Relaxed structures from a DFT study of Ru(dmbd)(CO)3 adsorbed on Ru(10-11)

They can include metastable forms and reference structures, such as a clean host or a free molecule. Learned potentials proposed many of the starting structures, and made any amorphous part.

A slab (C9H10O3Ru97), relaxed in rev-vdW-DF2 with the first 48 atoms held:
119
Lattice="12.7002 0 0 -2.2867 12.4927 0 0 0 25" pbc="T T F"
Ru -0.196 1.928 6
Ru 6.154 1.928 6
Ru 1.54 4.01 6
Ru 7.89 4.01 6
Ru 3.275 6.092 6
Ru 9.625 6.092 6
Ru -1.339 8.174 6
Ru 5.011 8.174 6
Ru 0.396 10.256 6
Ru 6.746 10.256 6
Ru 2.132 12.338 6
Ru 8.482 12.338 6
Ru 2.401 1.528 6.343
Ru 8.751 1.528 6.343
Ru 4.136 3.61 6.343
Ru 10.486 3.61 6.343
Ru -0.478 5.692 6.343
Ru 5.872 5.692 6.343
Ru 1.257 7.774 6.343
Ru 7.607 7.774 6.343
Ru 2.993 9.856 6.343
Ru 9.343 9.856 6.343
Ru -1.622 11.938 6.343
Ru 4.728 11.938 6.343
Ru 4.419 1.61 8.058
Ru 10.769 1.61 8.058
Ru -0.196 3.692 8.058
Ru 6.154 3.692 8.058
Ru 1.54 5.774 8.058
Ru 7.89 5.774 8.058
Ru 3.275 7.856 8.058
Ru 9.625 7.856 8.058
Ru -1.339 9.939 8.058
Ru 5.011 9.939 8.058
Ru 0.396 12.021 8.058
Ru 6.746 12.021 8.058
Ru 0.665 1.21 8.401
Ru 7.015 1.21 8.401
Ru 2.401 3.292 8.401
Ru 8.751 3.292 8.401
Ru 4.136 5.374 8.401
Ru 10.486 5.374 8.401
Ru -0.478 7.456 8.401
Ru 5.872 7.456 8.401
Ru 1.257 9.539 8.401
Ru 7.607 9.539 8.401
Ru 2.993 11.621 8.401
Ru 9.343 11.621 8.401
Ru 2.657 1.317 10.114
Ru 4.408 3.379 10.138
Ru 10.761 3.381 10.148
Ru 7.88 7.545 10.15
Ru 3.273 9.614 10.122
Ru 5.013 11.72 10.128
Ru 9.014 1.306 10.153
Ru -0.203 5.46 10.154
Ru 6.148 5.455 10.15
Ru 1.536 7.537 10.167
Ru 9.618 9.634 10.161
Ru -1.355 11.715 10.157
Ru 5.265 0.912 10.468
Ru 11.612 0.886 10.483
Ru 0.665 2.974 10.48
Ru 7 2.977 10.495
Ru 2.392 5.081 10.502
Ru 8.747 5.065 10.477
Ru 4.121 7.146 10.489
Ru 10.478 7.155 10.482
Ru -0.477 9.243 10.498
Ru 5.851 9.228 10.472
Ru 1.24 11.322 10.477
Ru 7.609 11.307 10.479
Ru 0.972 0.988 12.139
Ru 2.713 3.024 12.136
Ru 9.063 3.057 12.144
Ru 4.46 5.097 12.148
Ru 10.792 5.113 12.146
Ru -0.172 7.175 12.127
Ru 6.172 7.198 12.136
Ru 7.891 9.278 12.132
Ru 3.326 11.39 12.135
Ru 7.325 0.959 12.189
Ru 1.568 9.285 12.172
Ru 9.621 11.374 12.174
Ru 9.88 0.598 12.412
Ru 11.617 2.669 12.419
Ru 0.647 4.727 12.43
Ru 7.024 4.76 12.427
Ru 8.726 6.807 12.419
Ru 10.473 8.83 12.43
Ru 4.204 8.915 12.428
Ru 5.904 10.983 12.415
Ru 3.55 0.556 12.483
Ru 5.266 2.703 12.514
Ru 2.418 6.774 12.498
Ru -0.492 10.978 12.579
C 5.16 0.244 13.629
O 6.003 1.188 13.976
C 1.986 8.97 14.084
H 9.761 11.475 14.161
C -1.814 11.695 14.157
H 10.036 9.186 14.323
Ru 1.848 11.028 14.355
H 0.627 0.221 14.544
O 2.226 7.913 14.652
C -1.045 10.621 14.781
H -1.063 8.429 14.864
C 10.965 9.293 14.969
H 2.512 0.551 15.25
C 3.161 10.812 15.672
C 0.066 10.896 15.709
C 0.667 12.19 15.769
H 10.501 9.222 15.971
O 4.004 10.692 16.456
H 0.386 8.907 16.578
H 1.211 12.46 16.676
C 0.26 9.955 16.88
H 1.149 10.245 17.455
H -0.611 10.007 17.558

A slab (C9H10O3Ru97), relaxed in rev-vdW-DF2 with the first 48 atoms held:
119
Lattice="12.7002 0 0 -2.2867 12.4927 0 0 0 25" pbc="T T F"
Ru -0.196 1.928 6
Ru 6.154 1.928 6
Ru 1.54 4.01 6
Ru 7.89 4.01 6
Ru 3.275 6.092 6
Ru 9.625 6.092 6
Ru -1.339 8.174 6
Ru 5.011 8.174 6
Ru 0.396 10.256 6
Ru 6.746 10.256 6
Ru 2.132 12.338 6
Ru 8.482 12.338 6
Ru 2.401 1.528 6.343
Ru 8.751 1.528 6.343
Ru 4.136 3.61 6.343
Ru 10.486 3.61 6.343
Ru -0.478 5.692 6.343
Ru 5.872 5.692 6.343
Ru 1.257 7.774 6.343
Ru 7.607 7.774 6.343
Ru 2.993 9.856 6.343
Ru 9.343 9.856 6.343
Ru -1.622 11.938 6.343
Ru 4.728 11.938 6.343
Ru 4.419 1.61 8.058
Ru 10.769 1.61 8.058
Ru -0.196 3.692 8.058
Ru 6.154 3.692 8.058
Ru 1.54 5.774 8.058
Ru 7.89 5.774 8.058
Ru 3.275 7.856 8.058
Ru 9.625 7.856 8.058
Ru -1.339 9.939 8.058
Ru 5.011 9.939 8.058
Ru 0.396 12.021 8.058
Ru 6.746 12.021 8.058
Ru 0.665 1.21 8.401
Ru 7.015 1.21 8.401
Ru 2.401 3.292 8.401
Ru 8.751 3.292 8.401
Ru 4.136 5.374 8.401
Ru 10.486 5.374 8.401
Ru -0.478 7.456 8.401
Ru 5.872 7.456 8.401
Ru 1.257 9.539 8.401
Ru 7.607 9.539 8.401
Ru 2.993 11.621 8.401
Ru 9.343 11.621 8.401
Ru 2.667 1.3 10.125
Ru 9.034 1.3 10.14
Ru 4.41 3.39 10.126
Ru 6.145 5.452 10.134
Ru 3.269 9.613 10.14
Ru -1.337 11.713 10.133
Ru 5.021 11.697 10.101
Ru 10.753 3.381 10.166
Ru -0.205 5.464 10.155
Ru 7.89 7.538 10.15
Ru 1.527 7.557 10.165
Ru 9.622 9.627 10.156
Ru 5.287 0.892 10.474
Ru 11.615 0.897 10.479
Ru 0.644 2.975 10.471
Ru 7.005 2.98 10.479
Ru 2.394 5.081 10.471
Ru 8.741 5.054 10.499
Ru 10.486 7.139 10.482
Ru 4.122 7.152 10.486
Ru -0.479 9.235 10.499
Ru 5.85 9.22 10.465
Ru 1.249 11.31 10.474
Ru 7.58 11.314 10.489
Ru 0.989 0.957 12.135
Ru 2.666 3.069 12.12
Ru 4.441 5.11 12.134
Ru 6.209 7.161 12.12
Ru 7.912 9.285 12.124
Ru 9.683 11.35 12.131
Ru 7.341 0.938 12.195
Ru 9.065 3.049 12.191
Ru 10.807 5.124 12.152
Ru -0.174 7.186 12.151
Ru 1.554 9.281 12.181
Ru 3.304 11.366 12.158
Ru 9.935 0.576 12.42
Ru 11.641 2.652 12.429
Ru 0.655 4.744 12.431
Ru 2.403 6.812 12.425
Ru 8.767 6.848 12.425
Ru 10.467 8.887 12.427
Ru 3.548 0.593 12.494
Ru 5.256 2.656 12.483
Ru 7.006 4.766 12.517
Ru 4.143 8.857 12.452
Ru -0.501 10.987 12.524
Ru 5.905 10.956 12.583
C 6.887 2.291 13.627
C 1.932 11.566 13.658
O 7.698 3.254 13.989
O 1.14 10.581 14.003
Ru 5.593 0.62 14.226
C 5.216 9.746 14.346
H 5.768 8.827 14.578
H 4.132 9.683 14.581
H 7.782 9.883 14.81
C 5.896 10.967 14.765
H 9.011 1.119 15.182
H 7.967 11.611 15.154
C 7.308 10.745 15.306
C 5.177 12.088 15.443
C 4.634 1.655 15.483
C 8.332 0.724 15.956
H 3.399 10.954 15.986
C 3.908 11.919 16.032
O 4.04 2.289 16.247
H 7.721 1.556 16.325
H 7.265 10.531 16.391
H 8.957 0.363 16.79
H 5.965 0.014 16.923

A slab (C9H10O3Ru97), relaxed in rev-vdW-DF2 with the first 48 atoms held:
119
Lattice="12.7002 0 0 -2.2867 12.4927 0 0 0 25" pbc="T T F"
Ru -0.196 1.928 6
Ru 6.154 1.928 6
Ru 1.54 4.01 6
Ru 7.89 4.01 6
Ru 3.275 6.092 6
Ru 9.625 6.092 6
Ru -1.339 8.174 6
Ru 5.011 8.174 6
Ru 0.396 10.256 6
Ru 6.746 10.256 6
Ru 2.132 12.338 6
Ru 8.482 12.338 6
Ru 2.401 1.528 6.343
Ru 8.751 1.528 6.343
Ru 4.136 3.61 6.343
Ru 10.486 3.61 6.343
Ru -0.478 5.692 6.343
Ru 5.872 5.692 6.343
Ru 1.257 7.774 6.343
Ru 7.607 7.774 6.343
Ru 2.993 9.856 6.343
Ru 9.343 9.856 6.343
Ru -1.622 11.938 6.343
Ru 4.728 11.938 6.343
Ru 4.419 1.61 8.058
Ru 10.769 1.61 8.058
Ru -0.196 3.692 8.058
Ru 6.154 3.692 8.058
Ru 1.54 5.774 8.058
Ru 7.89 5.774 8.058
Ru 3.275 7.856 8.058
Ru 9.625 7.856 8.058
Ru -1.339 9.939 8.058
Ru 5.011 9.939 8.058
Ru 0.396 12.021 8.058
Ru 6.746 12.021 8.058
Ru 0.665 1.21 8.401
Ru 7.015 1.21 8.401
Ru 2.401 3.292 8.401
Ru 8.751 3.292 8.401
Ru 4.136 5.374 8.401
Ru 10.486 5.374 8.401
Ru -0.478 7.456 8.401
Ru 5.872 7.456 8.401
Ru 1.257 9.539 8.401
Ru 7.607 9.539 8.401
Ru 2.993 11.621 8.401
Ru 9.343 11.621 8.401
Ru 4.403 3.373 10.132
Ru 10.772 3.376 10.148
Ru -0.201 5.464 10.14
Ru 6.152 5.459 10.136
Ru 1.509 7.556 10.12
Ru -1.352 11.713 10.145
Ru 2.667 1.312 10.153
Ru 9.025 1.299 10.153
Ru 7.898 7.55 10.153
Ru 3.259 9.622 10.18
Ru 9.614 9.628 10.155
Ru 4.997 11.714 10.16
Ru 5.276 0.9 10.477
Ru 11.621 0.892 10.48
Ru 0.661 2.987 10.495
Ru 7 2.999 10.475
Ru 2.387 5.072 10.479
Ru 8.744 5.065 10.482
Ru 4.106 7.138 10.473
Ru 10.464 7.141 10.493
Ru -0.482 9.224 10.479
Ru 5.859 9.232 10.476
Ru 1.262 11.318 10.483
Ru 7.583 11.309 10.492
Ru 0.953 0.949 12.145
Ru 7.325 0.989 12.131
Ru 9.072 3.028 12.128
Ru 10.819 5.097 12.141
Ru -0.172 7.191 12.131
Ru 6.176 7.2 12.114
Ru 7.927 9.288 12.135
Ru 9.65 11.363 12.148
Ru 2.693 3.037 12.188
Ru 4.426 5.096 12.171
Ru 1.513 9.285 12.162
Ru 3.297 11.4 12.172
Ru 3.529 0.59 12.41
Ru 9.89 0.579 12.423
Ru 5.278 2.623 12.414
Ru 11.611 2.639 12.432
Ru 10.485 8.916 12.426
Ru -0.509 11.011 12.41
Ru 5.921 11.002 12.444
Ru 0.613 4.732 12.515
Ru 7.056 4.67 12.461
Ru 2.424 6.816 12.489
Ru 8.802 6.822 12.476
Ru 4.108 8.903 12.558
C 2.995 5.305 13.644
C 6.482 6.325 13.886
O 2.231 4.302 13.994
H 1.463 10.061 14.039
C 4.133 10.467 14.092
H 3.434 11.39 14.125
O 7.621 6.013 14.347
Ru 4.574 6.605 14.398
H 5.093 10.775 14.571
C 3.444 9.296 14.669
C 1.948 9.432 14.846
H 1.437 8.464 14.921
H 6.145 8.781 14.974
C 5.499 8.194 15.63
C 4.096 8.404 15.651
C 4.599 5.416 15.839
H 1.702 10.024 15.751
H 5.984 7.813 16.531
O 4.646 4.64 16.699
H 2.364 7.601 16.738
C 3.333 8.082 16.921
H 3.143 9.011 17.489
H 3.924 7.415 17.56

A slab (C9H10O3Ru97), relaxed in rev-vdW-DF2 with the first 48 atoms held:
119
Lattice="12.7002 0 0 -2.2867 12.4927 0 0 0 25" pbc="T T F"
Ru -0.196 1.928 6
Ru 6.154 1.928 6
Ru 1.54 4.01 6
Ru 7.89 4.01 6
Ru 3.275 6.092 6
Ru 9.625 6.092 6
Ru -1.339 8.174 6
Ru 5.011 8.174 6
Ru 0.396 10.256 6
Ru 6.746 10.256 6
Ru 2.132 12.338 6
Ru 8.482 12.338 6
Ru 2.401 1.528 6.343
Ru 8.751 1.528 6.343
Ru 4.136 3.61 6.343
Ru 10.486 3.61 6.343
Ru -0.478 5.692 6.343
Ru 5.872 5.692 6.343
Ru 1.257 7.774 6.343
Ru 7.607 7.774 6.343
Ru 2.993 9.856 6.343
Ru 9.343 9.856 6.343
Ru -1.622 11.938 6.343
Ru 4.728 11.938 6.343
Ru 4.419 1.61 8.058
Ru 10.769 1.61 8.058
Ru -0.196 3.692 8.058
Ru 6.154 3.692 8.058
Ru 1.54 5.774 8.058
Ru 7.89 5.774 8.058
Ru 3.275 7.856 8.058
Ru 9.625 7.856 8.058
Ru -1.339 9.939 8.058
Ru 5.011 9.939 8.058
Ru 0.396 12.021 8.058
Ru 6.746 12.021 8.058
Ru 0.665 1.21 8.401
Ru 7.015 1.21 8.401
Ru 2.401 3.292 8.401
Ru 8.751 3.292 8.401
Ru 4.136 5.374 8.401
Ru 10.486 5.374 8.401
Ru -0.478 7.456 8.401
Ru 5.872 7.456 8.401
Ru 1.257 9.539 8.401
Ru 7.607 9.539 8.401
Ru 2.993 11.621 8.401
Ru 9.343 11.621 8.401
Ru 2.671 1.296 10.134
Ru -0.191 5.455 10.124
Ru 1.532 7.514 10.115
Ru 3.29 9.63 10.137
Ru -1.341 11.71 10.11
Ru 9.03 1.299 10.153
Ru 4.415 3.373 10.154
Ru 10.767 3.378 10.155
Ru 6.138 5.455 10.157
Ru 7.883 7.545 10.168
Ru 9.629 9.63 10.172
Ru 4.995 11.716 10.162
Ru 5.27 0.894 10.497
Ru 11.626 0.896 10.476
Ru 0.655 2.98 10.482
Ru 7.013 2.979 10.481
Ru 2.388 5.05 10.466
Ru 8.748 5.052 10.463
Ru 4.095 7.143 10.494
Ru 10.492 7.16 10.511
Ru -0.462 9.213 10.458
Ru 5.855 9.224 10.481
Ru 1.262 11.329 10.46
Ru 7.592 11.309 10.475
Ru 0.97 0.944 12.131
Ru 7.332 0.981 12.149
Ru 2.723 2.998 12.13
Ru 9.071 3.038 12.145
Ru 4.418 5.113 12.149
Ru 10.798 5.119 12.132
Ru 6.16 7.171 12.122
Ru 1.576 9.324 12.097
Ru 9.659 11.39 12.132
Ru -0.144 7.222 12.181
Ru 7.894 9.286 12.175
Ru 3.302 11.392 12.18
Ru 9.897 0.576 12.424
Ru 5.295 2.675 12.43
Ru 11.639 2.665 12.429
Ru 0.662 4.743 12.406
Ru 7.002 4.732 12.42
Ru 4.197 8.92 12.441
Ru 5.886 11.019 12.416
Ru 3.536 0.592 12.518
Ru 8.718 6.779 12.467
Ru -0.496 10.997 12.485
Ru 2.441 6.842 12.616
Ru 10.49 8.875 12.56
C 1.159 10.589 13.652
C 8.952 8.436 13.848
O 1.967 11.553 14.01
Ru -0.01 8.988 14.187
H 3.823 9.199 14.442
C 2.835 5.94 14.546
H 3.856 5.532 14.628
H 4.804 7.639 14.586
H 0.073 6.292 14.847
C 2.66 7.348 14.802
H 2.075 5.236 14.898
C 3.913 8.18 14.943
O 8.704 8.405 15.017
C 0.199 7.186 15.466
C 1.452 7.84 15.54
C -1.066 9.787 15.524
H 4.13 8.481 15.983
H -0.479 7.245 16.32
O -1.724 10.321 16.315
H 2.225 9.654 16.505
C 1.738 8.702 16.756
H 0.808 8.93 17.291
H 2.405 8.158 17.451
